Relaxed crystal structures

TiNb2 (P-3m1), relaxed in r2SCAN+rVV10:
{"group": "P-3m1", "cell": {"a": 4.62, "c": 2.846}, "sites": [["Ti", "1a", 0, 0, 0], ["Nb", "2d", "1/3", "2/3", 0.3695]]}

MoTc2 (P-3m1), relaxed in r2SCAN+rVV10:
{"group": "P-3m1", "cell": {"a": 4.343, "c": 2.7}, "sites": [["Mo", "1a", 0, 0, 0], ["Tc", "2d", "1/3", "2/3", 0.3003]]}

ZrNb2 (P-3m1), relaxed in r2SCAN+rVV10:
{"group": "P-3m1", "cell": {"a": 4.717, "c": 3.013}, "sites": [["Zr", "1a", 0, 0, 0], ["Nb", "2d", "1/3", "2/3", 0.3746]]}

Ti2Nb (P-3m1), relaxed in r2SCAN+rVV10:
{"group": "P-3m1", "cell": {"a": 4.698, "c": 2.733}, "sites": [["Nb", "1a", 0, 0, 0], ["Ti", "2d", "1/3", "2/3", 0.3214]]}

Ti2W (P-3m1), relaxed in r2SCAN+rVV10:
{"group": "P-3m1", "cell": {"a": 4.467, "c": 2.812}, "sites": [["W", "1a", 0, 0, 0], ["Ti", "2d", "1/3", "2/3", 0.3]]}

Mo2Re (P-3m1), relaxed in r2SCAN+rVV10:
{"group": "P-3m1", "cell": {"a": 4.416, "c": 2.706}, "sites": [["Re", "1a", 0, 0, 0], ["Mo", "2d", "1/3", "2/3", 0.3316]]}

Mo2Tc (P-3m1), relaxed in r2SCAN+rVV10:
{"group": "P-3m1", "cell": {"a": 4.387, "c": 2.718}, "sites": [["Tc", "1a", 0, 0, 0], ["Mo", "2d", "1/3", "2/3", 0.3389]]}

TiNb2 (Fmmm), relaxed in r2SCAN+rVV10:
{"group": "Fmmm", "cell": {"a": 3.306, "b": 4.483, "c": 14.236}, "sites": [["Ti", "4a", 0, 0, 0], ["Nb", "8i", 0, 0, 0.3349]]}

TiNb2 (P-3m1), relaxed in r2SCAN+rVV10:
{"group": "P-3m1", "cell": {"a": 4.587, "c": 5.777}, "sites": [["Ti", "2d", "1/3", "2/3", 0.0973], ["Nb", "2c", 0, 0, 0.243], ["Nb", "2d", "1/3", "2/3", 0.599]]}
